Relaxed structures from a DFT study of one Ar atom on free-standing monolayer h-BN with a divacancy

They can include metastable forms, forms that only their symmetry keeps from distorting, and reference structures, such as a clean host or a free molecule. Many lattices were held, and may come from another functional. Learned potentials proposed many of the starting structures, and made any amorphous part.

A sheet (1 Ar, 35 B and 35 N atoms), relaxed in r2SCAN+rVV10:
71
Lattice="14.9898 0 0 -7.4949 12.9816 0 0 0 14" pbc="T T F"
B 1.824 0.068 5.43
B 4.39 0.313 5.445
N 1.766 1.554 5.436
N 4.33 1.751 5.445
B 0.489 2.231 5.449
B 3.033 2.389 5.439
N 3.069 3.863 5.438
N 5.58 3.959 5.449
B 1.817 4.565 5.446
B 4.324 4.656 5.44
N 1.879 6.055 5.449
N 4.373 6.129 5.438
B 3.133 6.846 5.444
B 5.625 6.909 5.441
N 3.19 8.327 5.448
N 5.684 8.393 5.439
N 8.144 8.357 5.445
B 9.419 9.023 5.446
B 4.45 9.125 5.446
B 6.943 9.161 5.439
N -5.528 10.455 5.434
N 7.032 10.675 5.437
B -4.26 11.114 5.439
B 5.807 11.442 5.448
B 8.348 11.368 5.43
N -4.324 12.541 5.434
B 6.881 0.352 5.469
B 9.37 0.388 5.487
B 11.857 0.471 5.484
N -0.869 1.562 5.46
N 6.83 1.8 5.469
N 9.306 1.83 5.495
N 11.743 1.874 5.507
B 5.573 2.508 5.454
B 8.063 2.545 5.481
B 13.016 2.478 5.486
B 10.524 2.578 5.503
N 0.555 3.77 5.454
N -1.906 3.923 5.486
N 8.073 3.994 5.476
N 10.563 4.008 5.498
B -0.637 4.593 5.469
B 6.828 4.712 5.458
B 9.322 4.726 5.483
B 11.844 4.673 5.49
N -3.113 6.112 5.48
N -0.599 6.057 5.468
N 6.857 6.169 5.45
N 9.351 6.166 5.47
B -1.839 6.8 5.472
B 0.649 6.799 5.46
B 10.63 6.846 5.47
B 8.109 6.901 5.455
N -1.813 8.246 5.467
N -4.33 8.283 5.458
N 0.684 8.259 5.463
B -3.058 8.967 5.459
B -0.563 8.979 5.466
B 1.932 9.02 5.459
N -3.031 10.404 5.452
N -0.553 10.429 5.466
N 1.95 10.472 5.466
N 4.508 10.616 5.453
B -1.8 11.146 5.459
B 0.687 11.175 5.47
B 3.198 11.237 5.467
N -1.843 12.59 5.457
N 0.645 12.622 5.477
N 3.144 12.671 5.482
N 5.708 12.953 5.459
Ar -7.425 12.911 8.57

A sheet (1 Ar, 35 B and 35 N atoms), relaxed in r2SCAN+rVV10:
71
Lattice="14.9898 0 0 -7.4949 12.9816 0 0 0 14" pbc="T T F"
B 1.82 0.067 5.428
B 4.386 0.312 5.441
N 1.762 1.553 5.435
N 4.326 1.75 5.439
B 3.029 2.388 5.436
B 5.569 2.507 5.448
N 3.065 3.862 5.436
N 5.576 3.958 5.442
B 1.813 4.565 5.446
B 4.32 4.655 5.436
N 1.875 6.055 5.449
N 4.369 6.129 5.434
N 6.853 6.168 5.442
B 3.128 6.845 5.442
B 5.621 6.908 5.435
B 8.105 6.901 5.448
N 3.186 8.326 5.447
N 5.68 8.392 5.434
N 8.139 8.356 5.439
B 9.414 9.022 5.442
B 4.446 9.124 5.444
B 6.938 9.16 5.435
N -3.035 10.403 5.449
N -5.532 10.454 5.433
N 7.028 10.674 5.434
B -4.264 11.113 5.437
B 5.803 11.441 5.448
B 8.344 11.367 5.428
N -4.328 12.541 5.432
B 6.877 0.352 5.465
B 9.366 0.388 5.487
B 11.853 0.47 5.486
N -0.873 1.562 5.464
N 6.826 1.8 5.463
N 9.302 1.83 5.494
N 11.739 1.874 5.505
B 0.485 2.231 5.45
B 8.059 2.544 5.476
B 13.012 2.477 5.487
B 10.52 2.578 5.5
N 0.551 3.77 5.455
N -1.91 3.923 5.486
N 8.068 3.993 5.468
N 10.559 4.007 5.494
B -0.641 4.593 5.47
B 6.824 4.712 5.45
B 9.318 4.726 5.476
B 11.839 4.672 5.487
N -3.117 6.111 5.477
N -0.603 6.056 5.468
N 9.347 6.165 5.463
B -1.844 6.799 5.47
B 0.645 6.798 5.459
B 10.626 6.845 5.466
N -1.818 8.245 5.465
N -4.334 8.282 5.455
N 0.68 8.259 5.461
B -3.062 8.967 5.457
B -0.567 8.979 5.464
B 1.927 9.019 5.458
N -0.557 10.428 5.464
N 1.946 10.472 5.466
N 4.503 10.615 5.453
B -1.804 11.145 5.456
B 0.682 11.174 5.469
B 3.194 11.236 5.468
N -1.847 12.589 5.453
N 0.641 12.621 5.476
N 3.14 12.67 5.484
N 5.703 12.952 5.462
Ar -7.396 12.832 8.572
